Relaxed structures from a DFT study of these cases:
- a (110) superlattice of perovskite SrTiO3 and BaTiO3; 1 and 3 cation planes in turn, stress-free
- perovskite BaTiO3; stress-free

They can include metastable forms, forms that only their symmetry keeps from distorting, and reference structures, such as a clean host or a free molecule. Many lattices were held, and may come from another functional. Learned potentials proposed many of the starting structures, and made any amorphous part.

A crystal, started in the perovskite structure (Ba3SrTi4O12), relaxed in PBEsol with the lattice free:
{"group": "Pm", "cell": {"a": 3.957, "b": 11.209, "c": 5.623, "beta": 90.16}, "sites": [["Ba", "1b", 0.9925, 0.5, 0.0044], ["Ba", "2c", 0.9924, 0.2493, 0.5043], ["O", "1a", 0.0061, 0, 0.4897], ["O", "1b", 0.0049, 0.5, 0.4922], ["O", "2c", 0.0056, 0.2448, 0.9933], ["O", "2c", 0.501, 0.3758, 0.7402], ["O", "2c", 0.5011, 0.372, 0.2399], ["O", "2c", 0.5033, 0.1226, 0.2374], ["O", "2c", 0.5035, 0.1219, 0.744], ["Sr", "1a", 0.9866, 0, 0.0126], ["Ti", "1a", 0.4832, 0, 0.5164], ["Ti", "1b", 0.4848, 0.5, 0.5147], ["Ti", "2c", 0.4833, 0.2466, 0.0144]]}

A crystal, started in the perovskite structure (Ba3SrTi4O12), relaxed in r2SCAN+rVV10 with the lattice free:
{"group": "Pm", "cell": {"a": 3.968, "b": 11.246, "c": 5.643, "beta": 90.17}, "sites": [["Ba", "1b", 0.9928, 0.5, 0.0042], ["Ba", "2c", 0.9928, 0.2492, 0.504], ["O", "1a", 0.0066, 0, 0.4907], ["O", "1b", 0.0053, 0.5, 0.4923], ["O", "2c", 0.0061, 0.2443, 0.9935], ["O", "2c", 0.5006, 0.3762, 0.7397], ["O", "2c", 0.5007, 0.3714, 0.2393], ["O", "2c", 0.5028, 0.1226, 0.237], ["O", "2c", 0.503, 0.1214, 0.7444], ["Sr", "1a", 0.9879, 0, 0.0113], ["Ti", "1a", 0.483, 0, 0.5171], ["Ti", "1b", 0.4846, 0.5, 0.5156], ["Ti", "2c", 0.4831, 0.2462, 0.0152]]}

A crystal, started in the perovskite structure (Ba3SrTi4O12), relaxed in LDA with the lattice free:
{"group": "Pm", "cell": {"a": 3.918, "b": 11.097, "c": 5.56, "beta": 90.07}, "sites": [["Ba", "1b", 0.9942, 0.5, 0.0028], ["Ba", "2c", 0.994, 0.2492, 0.5028], ["O", "1a", 0.0027, 0, 0.4913], ["O", "1b", 0.0016, 0.5, 0.4939], ["O", "2c", 0.0023, 0.2447, 0.9946], ["O", "2c", 0.4997, 0.3751, 0.7428], ["O", "2c", 0.4997, 0.3727, 0.2425], ["O", "2c", 0.5015, 0.1222, 0.2393], ["O", "2c", 0.5016, 0.1221, 0.7464], ["Sr", "1a", 0.9897, 0, 0.0093], ["Ti", "1a", 0.4873, 0, 0.5118], ["Ti", "1b", 0.4896, 0.5, 0.5105], ["Ti", "2c", 0.4879, 0.2467, 0.0104]]}
